Relaxed point defects in Mg2PdO4 (Cm)

Each is one defect in a periodic cell, named by the atoms that it adds and removes. Nearby atoms may have rearranged, and its site needn't be the most stable one. Unless it was free, the lattice is the bulk crystal's, which may come from another functional.

One Pd vacancy (Mg24O48Pd11, charge -4), loosely relaxed in r2SCAN:
83
Lattice="-3.5036 0 9.7881 5.2107 -9.0122 -0.0096 5.2107 9.0122 -0.0096" pbc="T T T"
Pd 5.221 2.995 0.044
Pd 5.22 -2.989 0.051
Pd 0.031 -0.016 0.081
Mg 1.727 -3.062 0.625
Mg 7.017 0.004 0.643
Mg 1.645 2.975 0.626
O 0.984 1.291 1.182
O 3.382 -5.731 1.326
O 5.989 -4.37 1.307
O 3.606 -2.939 1.325
O 5.998 -1.599 1.312
O 0.794 -1.433 1.314
O 8.857 -0.114 1.287
O 5.978 1.607 1.293
O 3.592 2.989 1.344
O 5.95 4.375 1.316
O 3.459 6.001 1.404
O 3.509 0.004 1.456
Pd 4.316 -4.506 2.525
Mg 6.957 -2.996 2.541
Pd 4.337 -1.484 2.53
Pd 4.334 1.501 2.527
Mg 7.06 2.952 2.524
Pd 4.31 4.516 2.507
Pd 4.344 7.519 2.524
Mg 1.654 0.06 2.564
O 5.155 3.023 3.549
O 5.189 -2.964 3.601
O 7.912 -1.591 3.645
O 2.719 -1.383 3.643
O 5.048 0.007 3.648
O 5.056 5.971 3.637
O 5.076 -5.805 3.734
O 2.682 -4.526 3.651
O 0.092 -0.28 3.71
O 2.711 1.446 3.672
O 2.694 4.597 3.653
O 7.575 1.658 3.817
Mg 1.696 3.033 4.348
Mg 1.745 -2.943 4.355
Mg 6.988 -0.002 4.379
Mg 3.406 -6.079 4.923
Mg 3.397 0.012 5.013
Mg 3.418 6.008 4.998
Mg 5.255 -3.029 5.623
Mg 0.033 -0.03 5.627
Mg 5.324 2.962 5.594
O 4.317 -1.385 6.236
O 1.84 0.005 6.231
O 4.331 1.379 6.245
O 4.344 4.602 6.227
O 1.849 5.985 6.207
O 1.857 -5.985 6.293
O 4.316 -4.617 6.281
O 1.687 -2.98 6.303
O -0.91 -1.648 6.267
O 6.886 -0.035 6.326
O -0.881 1.618 6.256
O 1.698 2.99 6.306
Mg 2.601 -4.525 7.346
Mg 2.589 1.47 7.348
Mg 2.594 4.512 7.328
Mg 2.592 -7.493 7.356
Pd -0.014 -3.015 7.383
Mg 2.58 -1.462 7.357
Pd 5.195 -0.014 7.396
Pd -0.014 3.002 7.385
Mg 2.57 7.461 7.369
O 3.526 -5.994 8.493
O 3.49 0.004 8.498
O 3.504 5.965 8.483
O 0.935 -4.359 8.597
O 3.27 -2.991 8.623
O 0.887 -1.623 8.613
O 6.087 -1.403 8.592
O -1.925 -0.035 8.602
O 6.116 1.352 8.623
O 0.91 1.623 8.611
O 3.276 2.988 8.623
O 0.914 4.376 8.61
Mg 5.129 -3.006 9.204
Mg -0.107 0.023 9.24
Mg 5.164 3.018 9.22

One Pd vacancy (Mg24O48Pd11, charge -3, atomic moments summing to 0.8 μB), loosely relaxed in r2SCAN:
83
Lattice="-3.5036 0 9.7881 5.2107 -9.0122 -0.0096 5.2107 9.0122 -0.0096" pbc="T T T"
Pd 5.217 -3.003 0.04
Pd 0.021 -0.006 0.085
Pd 5.225 2.994 0.052
Mg 1.718 -3.038 0.624
Mg 6.998 -0.01 0.622
Mg 1.648 2.974 0.605
O 0.973 1.301 1.184
O 5.986 -4.379 1.301
O 3.605 -2.945 1.329
O 5.994 -1.617 1.298
O 0.786 -1.417 1.317
O 8.834 -0.108 1.299
O 5.994 1.607 1.314
O 3.592 2.997 1.346
O 5.953 4.386 1.314
O 3.388 -5.766 1.37
O 3.471 5.98 1.412
O 3.511 0.007 1.456
Pd 4.323 -4.501 2.525
Mg 6.957 -3.001 2.537
Pd 4.339 -1.486 2.521
Pd 4.326 1.504 2.521
Mg 7.029 3.003 2.528
Pd 4.314 4.516 2.51
Pd 4.343 7.52 2.516
Mg 1.647 0.068 2.566
O 5.188 -2.963 3.593
O 7.91 -1.581 3.635
O 2.719 -1.38 3.635
O 5.058 0.014 3.638
O 5.153 3.018 3.566
O 5.058 5.974 3.632
O 5.097 -5.809 3.712
O 2.697 -4.536 3.666
O 0.061 -0.256 3.702
O 2.714 1.445 3.671
O 2.702 4.603 3.654
O 7.641 1.684 3.876
Mg 1.752 -2.94 4.352
Mg 6.97 -0.043 4.397
Mg 1.72 3.032 4.352
Mg 3.512 -6.011 4.95
Mg 3.397 0.009 5.01
Mg 3.416 6.015 5.003
Mg 5.258 -3.019 5.624
Mg 0.04 -0.036 5.63
Mg 5.263 2.986 5.611
O 1.868 -6.034 6.183
O 4.319 -1.384 6.233
O 1.843 -0.001 6.227
O 4.33 1.377 6.241
O 4.334 4.613 6.237
O 1.847 5.989 6.209
O 4.324 -4.614 6.284
O 1.681 -3.002 6.299
O -0.911 -1.646 6.274
O 6.888 -0.028 6.324
O -0.873 1.617 6.252
O 1.698 2.992 6.311
Mg 2.595 -4.53 7.327
Mg 2.579 -1.471 7.35
Mg 2.587 1.466 7.348
Mg 2.589 4.516 7.338
Mg 2.602 -7.514 7.353
Pd -0.018 -3.014 7.39
Pd 5.19 -0.014 7.396
Pd -0.011 2.999 7.387
Mg 2.565 7.461 7.376
O 3.501 -5.999 8.462
O 3.489 -0.002 8.486
O 3.502 5.97 8.486
O 0.925 -4.381 8.589
O 3.266 -3.006 8.619
O 0.889 -1.63 8.613
O 6.081 -1.396 8.596
O -1.934 -0.036 8.614
O 6.113 1.36 8.613
O 0.908 1.626 8.618
O 3.275 2.986 8.631
O 0.91 4.365 8.62
Mg 5.129 -3.005 9.203
Mg -0.108 0.016 9.236
Mg 5.155 3.006 9.249

One interstitial O atom (Mg24O49Pd12, charge -2), loosely relaxed in r2SCAN:
85
Lattice="-3.5036 0 9.7881 5.2107 -9.0122 -0.0096 5.2107 9.0122 -0.0096" pbc="T T T"
Pd 5.126 -3.021 0.035
Pd 0.081 0.057 0.044
Pd 5.292 2.914 0.036
Mg 1.613 -3.022 0.584
Mg 7.069 -0.229 0.636
Mg 1.861 3.201 0.646
O 8.251 -1.883 1.055
O 3.052 4.86 1.07
O 5.812 -4.393 1.313
O 5.807 -1.648 1.313
O 0.786 -1.334 1.308
O 0.87 1.474 1.327
O 6.079 1.496 1.318
O 5.997 4.303 1.302
O 3.493 -3.021 1.36
O 8.94 0.243 1.376
O 3.729 2.728 1.388
O 3.507 -5.993 1.466
O 3.505 -0.049 1.466
Mg 7.038 -3.019 2.344
Pd 4.282 4.327 2.46
Pd 4.28 7.651 2.454
Pd 4.44 -7.419 2.576
Pd 4.274 -4.49 2.556
Pd 4.273 -1.551 2.557
Mg 1.776 0.02 2.573
Pd 4.439 1.375 2.577
Mg 6.988 2.947 2.563
O 4.948 5.99 3.409
O 5.146 -3.021 3.584
O 7.889 -1.573 3.603
O 5.281 2.906 3.649
O 2.678 4.543 3.613
O 5.098 -5.89 3.714
O 2.647 -4.603 3.704
O 2.646 -1.441 3.705
O 5.097 -0.153 3.715
O 0.068 0.058 3.656
O 2.783 1.384 3.69
O 7.996 1.584 3.68
Mg 1.658 -3.022 4.341
Mg 7.021 -0.004 4.376
Mg 1.811 2.974 4.386
Mg 3.399 5.991 4.924
Mg 3.426 -5.988 5.044
Mg 3.426 -0.055 5.044
Mg 5.267 -3.021 5.639
Mg 0.074 0.006 5.674
Mg 5.286 2.963 5.665
O 1.868 -6.021 6.245
O -0.869 -1.653 6.173
O 1.867 -0.021 6.245
O 4.35 1.339 6.244
O 4.342 4.622 6.165
O 1.868 5.991 6.17
O 4.346 -4.625 6.29
O 1.68 -3.021 6.284
O 4.345 -1.416 6.29
O 6.94 0.002 6.302
O -0.861 1.631 6.253
O 1.729 2.968 6.312
Pd -0.02 -3.021 7.342
Mg 2.618 4.514 7.311
Mg 2.618 7.469 7.311
Mg 2.632 -7.484 7.357
Mg 2.591 -4.547 7.362
Mg 2.59 -1.495 7.362
Pd 5.238 -0.02 7.39
Mg 2.632 1.442 7.357
Pd 0.028 2.99 7.4
O 3.549 -6.017 8.501
O 3.548 -0.024 8.5
O 3.504 5.991 8.451
O 0.872 -4.395 8.577
O 3.205 -3.021 8.644
O 0.872 -1.647 8.577
O 6.212 -1.357 8.586
O -1.878 -0.016 8.621
O 6.165 1.385 8.58
O 0.954 1.586 8.591
O 3.332 2.987 8.612
O 1 4.327 8.596
Mg -0.032 -0.008 9.241
Mg 5.178 2.977 9.231
Mg 5.117 -3.02 9.264

One interstitial Pd atom (Mg24O48Pd13, charge +4), loosely relaxed in r2SCAN:
85
Lattice="-3.5036 0 9.7881 5.2107 -9.0122 -0.0096 5.2107 9.0122 -0.0096" pbc="T T T"
Pd 5.205 -8.981 0.031
Pd 5.224 -3.005 0.042
Pd 5.215 3.016 0.055
Mg 1.704 -2.99 0.645
Mg 6.899 0.005 0.58
Mg 1.702 3.02 0.651
O 5.996 -4.353 1.314
O 5.971 -1.609 1.295
O 0.747 -1.363 1.301
O 8.803 0.01 1.332
O 0.759 1.389 1.315
O 5.955 1.639 1.337
O 5.981 4.392 1.323
O 3.506 -5.984 1.439
O 3.618 -2.996 1.368
O 3.514 0.047 1.437
O 3.618 3.049 1.375
O 3.53 6.046 1.452
Pd 4.295 -7.484 2.5
Pd 4.338 -4.494 2.52
Mg 6.93 -2.971 2.532
Pd 4.332 -1.475 2.503
Mg 1.719 -0.021 2.477
Pd 4.332 1.518 2.499
Mg 6.982 3.034 2.532
Pd 4.362 4.574 2.504
Pd 4.331 7.543 2.52
O 5.037 -6.027 3.609
O 2.703 -4.562 3.64
O 5.142 -2.971 3.565
O 7.919 -1.591 3.644
O 2.699 -1.347 3.62
O 5.056 0.026 3.601
O -0.039 0.071 3.629
O 7.89 1.62 3.636
O 5.077 6.059 3.628
O 2.692 1.558 3.726
O 5.069 3.037 3.667
O 2.778 4.593 3.703
Mg 6.993 0.013 4.343
Mg 1.813 -2.962 4.358
Mg 0.961 1.85 4.87
Pd 3.308 3.099 4.912
Mg 3.446 -5.948 4.974
Mg 3.451 -0.043 4.986
Mg 3.387 6.075 5.024
Mg 5.28 -2.968 5.625
Mg -0.062 -0.23 5.722
Mg 5.575 2.975 5.835
O 1.777 0.172 6.048
O 4.266 1.532 6.112
O -0.697 1.651 6.111
O 4.285 4.457 6.144
O 4.388 -4.602 6.246
O 4.312 -1.347 6.229
O 1.853 5.968 6.241
O 2.086 -6.009 6.311
O 1.656 -2.99 6.3
O -0.956 -1.728 6.33
O 6.893 0.024 6.289
O 1.822 2.974 6.283
Mg 2.58 -1.475 7.318
Mg 2.689 -7.526 7.354
Mg 2.661 -4.479 7.374
Pd -0.018 -3.039 7.426
Pd 5.194 0.022 7.361
Mg 2.61 1.455 7.434
Pd 0.017 3.055 7.381
Mg 2.587 4.566 7.44
Mg 2.546 7.466 7.383
O 3.482 -0.009 8.442
O 3.641 -6.047 8.494
O 3.518 5.979 8.517
O 0.945 -4.393 8.609
O 3.269 -2.987 8.64
O 0.866 -1.678 8.566
O 6.066 -1.297 8.568
O -1.941 -0.014 8.641
O 6.125 1.396 8.573
O 0.917 1.659 8.607
O 0.898 4.378 8.631
O 3.269 3 8.655
Mg 5.131 -2.972 9.183
Mg -0.08 0.023 9.206
Mg 5.146 3.016 9.226

One interstitial Pd atom (Mg24O48Pd13, charge +3, atomic moments summing to 1 μB), loosely relaxed in r2SCAN:
85
Lattice="-3.5036 0 9.7881 5.2107 -9.0122 -0.0096 5.2107 9.0122 -0.0096" pbc="T T T"
Pd 5.206 -8.986 0.029
Pd 5.224 -2.999 0.043
Pd 5.226 3.013 0.058
Mg 1.713 -2.983 0.632
Mg 6.907 -0.002 0.57
Mg 1.705 3.019 0.66
O 6.002 -4.349 1.316
O 5.98 -1.608 1.299
O 0.761 -1.36 1.305
O 8.808 0.007 1.335
O 0.765 1.383 1.317
O 5.983 1.628 1.319
O 6.011 4.397 1.3
O 3.523 -5.986 1.435
O 3.621 -2.996 1.375
O 3.516 0.039 1.445
O 3.634 3.044 1.372
O 3.537 6.046 1.452
Pd 4.306 -7.487 2.503
Pd 4.349 -4.494 2.524
Mg 6.945 -2.974 2.532
Pd 4.341 -1.477 2.51
Mg 1.733 -0.007 2.491
Pd 4.359 1.524 2.497
Mg 6.998 3.03 2.522
Pd 4.396 4.562 2.495
Pd 4.342 7.538 2.522
O 5.042 -6.03 3.617
O 2.717 -4.563 3.643
O 5.154 -2.975 3.572
O 7.928 -1.589 3.644
O 2.707 -1.35 3.627
O 5.07 0.025 3.603
O -0.034 0.068 3.632
O 7.905 1.616 3.638
O 5.198 3.032 3.58
O 5.095 6.056 3.624
O 2.707 1.554 3.698
O 2.802 4.596 3.665
Mg 7.002 0.011 4.348
Mg 1.822 -2.967 4.362
Mg 0.961 1.88 4.91
Pd 3.256 3.113 4.904
Mg 3.439 -5.948 4.994
Mg 3.455 -0.026 4.985
Mg 3.389 6.065 5.022
Mg 5.27 -2.99 5.642
Mg -0.07 -0.219 5.723
Mg 5.546 2.974 5.74
O 1.771 0.179 6.041
O 4.265 1.518 6.122
O -0.721 1.643 6.128
O 4.305 -1.348 6.221
O 4.288 4.475 6.155
O 1.849 5.978 6.23
O 2.039 -6.007 6.296
O 4.366 -4.606 6.269
O 1.655 -2.987 6.3
O -0.958 -1.724 6.316
O 6.891 0.029 6.29
O 1.732 2.99 6.362
Mg 2.571 -1.472 7.314
Mg 2.66 -7.506 7.366
Mg 2.645 -4.498 7.382
Pd -0.03 -3.046 7.412
Pd 5.185 0.028 7.356
Mg 2.598 1.469 7.433
Pd -0.008 3.033 7.425
Mg 2.563 4.563 7.43
Mg 2.538 7.468 7.368
O 3.471 -0.006 8.435
O 3.568 -6.032 8.52
O 3.506 5.981 8.506
O 0.933 -4.379 8.613
O 3.264 -2.977 8.637
O 0.859 -1.673 8.57
O 6.062 -1.305 8.57
O -1.945 -0.016 8.637
O 6.113 1.386 8.58
O 0.908 1.642 8.637
O 3.276 3.003 8.654
O 0.885 4.373 8.653
Mg 5.126 -2.978 9.188
Mg -0.087 0.011 9.218
Mg 5.152 3.019 9.211

O in place of one Mg atom (Mg23O49Pd12, charge +2), loosely relaxed in r2SCAN:
84
Lattice="-3.5036 0 9.7881 5.2107 -9.0122 -0.0096 5.2107 9.0122 -0.0096" pbc="T T T"
Pd 5.194 -9.009 0.035
Pd 5.228 -3.019 0.071
Pd 5.214 3.021 0.057
Mg 1.7 -2.999 0.61
Mg 6.88 0 0.578
Mg 1.697 3.004 0.63
O 5.98 -4.388 1.326
O 5.991 -1.641 1.312
O 0.766 -1.374 1.286
O 8.792 0.002 1.321
O 0.763 1.377 1.292
O 5.985 1.638 1.303
O 5.978 4.394 1.309
O 3.501 -5.965 1.437
O 3.61 -2.997 1.363
O 3.531 0 1.429
O 3.608 3.001 1.365
O 3.505 5.972 1.444
Pd 4.322 -7.501 2.49
Pd 4.331 -4.503 2.525
Pd 4.346 -1.499 2.514
Mg 1.748 0.001 2.521
Pd 4.346 1.501 2.51
Mg 6.962 3.016 2.535
Pd 4.335 4.502 2.524
Pd 4.328 7.51 2.49
Mg 6.968 -3.014 2.55
O -0.076 0.008 3.463
O 5.065 -6.012 3.606
O 2.7 -4.572 3.645
O 5.162 -2.994 3.584
O 7.938 -1.601 3.639
O 5.118 0.001 3.592
O 7.924 1.612 3.632
O 5.163 2.994 3.583
O 5.071 6.019 3.608
O 2.712 -1.397 3.652
O 2.714 1.39 3.658
O 2.709 4.57 3.656
Mg 1.784 -2.988 4.364
Mg 7.078 0.005 4.37
Mg 1.772 2.976 4.365
Mg 3.536 -0.011 4.894
Mg 3.438 5.982 4.948
Mg 3.429 -5.966 4.954
Mg 5.275 -2.974 5.642
Mg 5.232 2.967 5.634
O 0.205 -0.198 5.882
O 1.869 -6.02 6.209
O 4.348 -4.616 6.241
O 4.239 -1.355 6.224
O 1.433 -0.176 6.247
O 4.211 1.347 6.224
O 4.365 4.654 6.239
O 1.909 6.076 6.197
O 1.721 -3.016 6.328
O -0.791 -1.599 6.312
O 6.841 0.017 6.314
O -0.95 1.715 6.325
O 1.686 2.98 6.322
Mg 2.602 4.56 7.349
Mg 2.547 -7.499 7.421
Mg 2.625 -4.547 7.372
Pd 0.028 -2.999 7.403
Pd 5.138 0.003 7.369
Pd -0.026 3.004 7.389
Mg 2.552 7.528 7.402
Mg 2.657 -1.613 7.459
Mg 2.624 1.597 7.454
O 3.407 -0.005 8.418
O 3.511 -6.007 8.495
O 3.54 6.047 8.468
O 0.901 -4.361 8.598
O 0.93 -1.646 8.629
O 6.064 -1.354 8.594
O 6.053 1.364 8.6
O 0.906 1.646 8.609
O 0.916 4.37 8.593
O 3.295 -3.051 8.688
O -1.957 0.006 8.652
O 3.28 3.057 8.666
Mg 5.166 -3.027 9.229
Mg -0.081 0.002 9.197
Mg 5.144 3.027 9.226

O in place of one Mg atom (Mg23O49Pd12, charge -2), loosely relaxed in r2SCAN:
84
Lattice="-3.5036 0 9.7881 5.2107 -9.0122 -0.0096 5.2107 9.0122 -0.0096" pbc="T T T"
Pd 5.213 -3.018 0.046
Pd 0.051 0 0.043
Pd 5.213 3.018 0.045
Mg 1.71 -3.027 0.602
Mg 1.71 3.026 0.601
Mg 6.917 0 0.707
O 5.998 -4.378 1.319
O 3.591 -3.068 1.32
O 5.962 -1.637 1.309
O 0.871 -1.372 1.259
O 8.868 -0.001 1.32
O 0.869 1.372 1.259
O 5.962 1.637 1.309
O 3.591 3.068 1.32
O 5.998 4.378 1.319
O 3.526 -6.005 1.413
O 3.496 0.002 1.409
O 3.525 6.005 1.413
Pd 4.375 -7.485 2.498
Pd 4.334 -4.513 2.516
Pd 4.305 -1.489 2.515
Mg 1.76 0.001 2.527
Pd 4.305 1.49 2.516
Pd 4.334 4.515 2.517
Pd 4.375 7.485 2.498
Mg 6.961 -2.962 2.554
Mg 6.962 2.963 2.554
O 5.093 -5.997 3.626
O 2.698 -4.586 3.638
O 5.14 -3.002 3.577
O 8.005 -1.618 3.581
O -0.013 0.001 3.558
O 4.996 0.002 3.591
O 8.006 1.62 3.582
O 5.14 3.002 3.577
O 2.698 4.587 3.638
O 5.093 5.999 3.626
O 2.681 -1.411 3.655
O 2.681 1.412 3.655
Mg 1.785 -3.003 4.374
Mg 1.785 3.004 4.375
Mg 3.4 -6.042 4.989
Mg 3.4 0 5.025
O 6.749 -0.017 5.04
Mg 3.399 6.044 4.989
Mg 5.264 -2.944 5.625
Mg -0.016 0 5.608
Mg 5.263 2.946 5.626
O 1.846 -6 6.22
O 4.333 -4.613 6.203
O 1.792 0 6.216
O 4.332 4.614 6.203
O 1.846 6 6.222
O 1.686 -2.997 6.306
O -0.896 -1.64 6.261
O 4.273 -1.381 6.292
O 4.274 1.381 6.292
O -0.896 1.64 6.26
O 1.686 2.997 6.306
O 6.855 0 6.422
Mg 2.596 -4.512 7.321
Mg 2.595 4.512 7.321
Mg 2.604 -7.413 7.383
Pd -0.015 -3.028 7.371
Mg 2.546 -1.46 7.366
Mg 2.546 1.461 7.366
Pd -0.015 3.028 7.37
Mg 2.604 7.413 7.385
Pd 5.127 -0.001 7.451
O 3.513 -5.962 8.473
O 3.513 5.962 8.474
O 0.917 -4.39 8.599
O 3.268 -2.997 8.633
O 0.875 -1.662 8.618
O 6.118 -1.379 8.619
O -1.934 0 8.577
O 3.414 0 8.563
O 6.118 1.378 8.618
O 0.875 1.662 8.618
O 3.268 2.997 8.633
O 0.917 4.389 8.599
Mg 5.135 -3.004 9.186
Mg -0.07 0 9.187
Mg 5.136 3.003 9.186

O in place of one Mg atom (Mg23O49Pd12, charge +1, atomic moments summing to 0.9 μB), loosely relaxed in r2SCAN:
84
Lattice="-3.5036 0 9.7881 5.2107 -9.0122 -0.0096 5.2107 9.0122 -0.0096" pbc="T T T"
Pd -0.009 0.003 0.044
Pd 5.221 -3.017 0.061
Pd 5.226 3.02 0.062
Mg 1.689 -3.009 0.606
Mg 6.879 0.001 0.58
Mg 1.692 3.009 0.602
O 5.975 -4.391 1.322
O 5.986 -1.631 1.314
O 0.768 -1.383 1.291
O 8.789 0 1.322
O 0.771 1.384 1.291
O 5.985 1.629 1.318
O 5.978 4.391 1.328
O 3.494 -5.969 1.437
O 3.597 -2.995 1.365
O 3.518 -0.002 1.427
O 3.599 2.995 1.366
O 3.494 5.97 1.44
Pd 4.326 -7.508 2.49
Pd 4.324 -4.503 2.524
Mg 6.959 -3.016 2.542
Pd 4.34 -1.497 2.512
Mg 1.731 -0.001 2.531
Pd 4.339 1.494 2.513
Mg 6.96 3.013 2.547
Pd 4.325 4.501 2.523
Pd 4.326 7.509 2.49
O -0.083 0.001 3.494
O 5.06 -6.011 3.601
O 5.156 -2.994 3.582
O 7.923 -1.61 3.625
O 5.122 -0.002 3.589
O 7.924 1.606 3.625
O 5.153 2.992 3.582
O 2.692 4.565 3.646
O 5.064 6.01 3.6
O 2.698 -4.575 3.653
O 2.708 -1.396 3.658
O 2.706 1.39 3.661
Mg 1.771 -2.989 4.378
Mg 7.094 0.001 4.38
Mg 1.765 2.98 4.379
Mg 3.542 -0.006 4.908
Mg 3.421 -5.988 4.981
Mg 3.422 5.971 4.961
Mg 5.258 -2.975 5.645
Mg 5.247 2.974 5.645
O 0.302 -0.018 5.971
O 1.853 -6.03 6.19
O 4.343 -4.613 6.237
O 4.239 -1.356 6.225
O 1.554 -0.008 6.241
O 4.23 1.352 6.224
O 4.339 4.62 6.237
O 1.875 6.042 6.194
O 1.71 -2.982 6.323
O -0.887 -1.715 6.294
O 6.85 -0.002 6.307
O -0.872 1.701 6.29
O 1.71 2.988 6.321
Mg 2.594 -4.563 7.336
Mg 2.595 4.558 7.344
Mg 2.564 -7.492 7.356
Pd -0.004 -3.017 7.395
Pd 5.149 0.002 7.371
Pd -0.004 3.023 7.398
Mg 2.548 7.505 7.38
Mg 2.655 -1.606 7.455
Mg 2.64 1.6 7.452
O 3.41 0 8.43
O 3.51 -6.011 8.476
O 3.513 6.017 8.477
O 0.924 -4.371 8.613
O 0.92 -1.64 8.616
O 6.067 -1.357 8.604
O -1.959 0.005 8.637
O 6.075 1.361 8.596
O 0.918 1.647 8.623
O 0.937 4.384 8.625
O 3.293 -3.056 8.681
O 3.296 3.051 8.68
Mg 5.164 -3.029 9.226
Mg -0.086 0.005 9.184
Mg 5.167 3.028 9.221

O in place of one Mg atom (Mg23O49Pd12, charge -1, atomic moments summing to 0.9 μB), loosely relaxed in r2SCAN:
84
Lattice="-3.5036 0 9.7881 5.2107 -9.0122 -0.0096 5.2107 9.0122 -0.0096" pbc="T T T"
Pd 5.218 -3.013 0.042
Pd 0.031 0 0.044
Pd 5.218 3.013 0.042
Mg 1.703 -3.024 0.619
Mg 1.703 3.024 0.619
Mg 6.912 0 0.678
O 5.99 -4.376 1.318
O 3.596 -3.047 1.326
O 5.961 -1.63 1.306
O 0.835 -1.37 1.269
O 8.848 0 1.329
O 0.835 1.371 1.269
O 5.962 1.63 1.306
O 3.596 3.048 1.326
O 5.99 4.376 1.318
O 3.525 -5.993 1.417
O 3.486 0 1.406
O 3.525 5.993 1.417
Pd 4.357 -7.488 2.5
Pd 4.327 -4.501 2.515
Mg 6.955 -2.981 2.544
Pd 4.291 -1.495 2.502
Mg 1.735 0 2.525
Pd 4.291 1.495 2.501
Mg 6.955 2.981 2.544
Pd 4.327 4.5 2.515
Pd 4.358 7.488 2.499
O 5.077 -5.991 3.613
O 2.695 -4.575 3.637
O 5.131 -2.99 3.575
O 7.991 -1.658 3.579
O 2.67 -1.413 3.636
O -0.044 0 3.566
O 4.949 0 3.557
O 2.67 1.413 3.636
O 7.991 1.659 3.58
O 5.132 2.99 3.575
O 2.695 4.575 3.637
O 5.077 5.991 3.613
Mg 1.774 -3.001 4.371
Mg 1.775 3.001 4.371
Mg 3.4 -6.031 4.996
Mg 3.378 0 5.004
Mg 3.4 6.032 4.995
O 6.995 -0.004 5.112
Mg 5.256 -2.968 5.632
Mg -0.02 0 5.621
Mg 5.257 2.969 5.632
O 1.843 -6.026 6.229
O 4.328 -4.619 6.215
O 1.795 0 6.208
O 4.327 4.619 6.214
O 1.843 6.027 6.229
O 1.684 -3.005 6.302
O -0.896 -1.643 6.271
O 4.286 -1.369 6.259
O 4.287 1.369 6.259
O -0.896 1.644 6.271
O 1.684 3.006 6.302
O 6.9 0.001 6.437
Mg 2.593 -4.515 7.327
Mg 2.548 -1.468 7.346
Mg 2.548 1.468 7.345
Mg 2.593 4.516 7.327
Mg 2.636 -7.393 7.431
Pd -0.009 -3.029 7.379
Pd 5.138 0 7.419
Pd -0.009 3.029 7.379
Mg 2.636 7.394 7.431
O 3.526 -5.95 8.494
O 3.457 0 8.521
O 3.526 5.95 8.494
O 0.924 -4.385 8.602
O 3.269 -2.988 8.631
O 0.889 -1.656 8.614
O 6.112 -1.373 8.605
O -1.937 0 8.606
O 6.112 1.373 8.605
O 0.889 1.656 8.615
O 3.268 2.989 8.631
O 0.924 4.385 8.602
Mg 5.138 -3.011 9.184
Mg -0.065 0 9.179
Mg 5.138 3.011 9.184

O in place of one Pd atom (Mg24O49Pd11, charge -2), loosely relaxed in r2SCAN:
84
Lattice="-3.5036 0 9.7881 5.2107 -9.0122 -0.0096 5.2107 9.0122 -0.0096" pbc="T T T"
Pd 5.209 -2.989 0.039
Pd 5.235 2.994 0.041
Pd 0.013 -0.012 0.064
Mg 1.714 -3.046 0.595
Mg 6.979 -0.025 0.584
Mg 1.645 2.962 0.617
O 8.813 -0.188 1.246
O 0.951 1.291 1.195
O 3.406 -5.755 1.331
O 5.974 -4.375 1.297
O 3.594 -2.954 1.34
O 5.989 -1.619 1.308
O 0.779 -1.433 1.3
O 6.006 1.597 1.309
O 3.606 2.985 1.347
O 5.97 4.375 1.312
O 3.515 -0.001 1.444
O 3.487 5.945 1.411
Pd 4.31 -4.496 2.498
Mg 6.951 -3.026 2.532
Pd 4.335 -1.489 2.517
Mg 1.673 0.044 2.523
Pd 4.338 1.493 2.512
Mg 7.054 2.99 2.465
Pd 4.337 4.487 2.512
Pd 4.326 7.471 2.475
O 4.212 -7.57 3.478
O 5.174 -2.972 3.594
O 7.911 -1.617 3.614
O 2.698 -1.395 3.633
O -0.037 -0.249 3.645
O 5.083 0.012 3.628
O 2.707 1.428 3.647
O 5.212 2.979 3.562
O 2.71 4.576 3.646
O 5.071 5.959 3.623
O 5.068 -5.776 3.715
O 2.691 -4.599 3.661
O 7.985 1.526 3.698
Mg 1.768 -2.987 4.357
Mg 6.978 -0.094 4.389
Mg 1.754 3.012 4.365
Mg 3.47 -5.937 5.05
Mg 3.399 0.015 4.997
Mg 3.423 6.004 4.994
Mg 5.256 -2.991 5.636
Mg 5.271 3.007 5.636
Mg 0.016 0.004 5.65
O 1.862 -5.994 6.204
O -0.906 -1.628 6.241
O 4.315 -1.362 6.211
O 1.828 0.02 6.189
O 4.322 1.393 6.223
O 4.33 4.628 6.229
O 1.85 6.012 6.186
O 4.326 -4.581 6.302
O 1.686 -2.984 6.295
O 6.895 0.007 6.297
O -0.886 1.65 6.28
O 1.685 3.011 6.308
Mg 2.572 -1.453 7.328
Mg 2.583 1.482 7.329
Mg 2.587 4.537 7.328
Mg 2.585 -7.478 7.362
Mg 2.579 -4.513 7.351
Pd -0.02 -2.993 7.373
Pd 5.188 0.002 7.372
Pd -0.012 3.021 7.408
Mg 2.571 7.484 7.354
O 3.507 -5.973 8.484
O 3.485 0.011 8.453
O 3.502 5.996 8.464
O 0.912 -4.349 8.585
O 3.258 -2.978 8.627
O 0.889 -1.616 8.607
O 6.084 -1.389 8.565
O -1.941 -0.012 8.604
O 6.107 1.36 8.608
O 0.908 1.636 8.611
O 3.276 2.999 8.616
O 0.924 4.377 8.627
Mg 5.129 -2.995 9.187
Mg -0.113 0.025 9.219
Mg 5.161 3.018 9.211
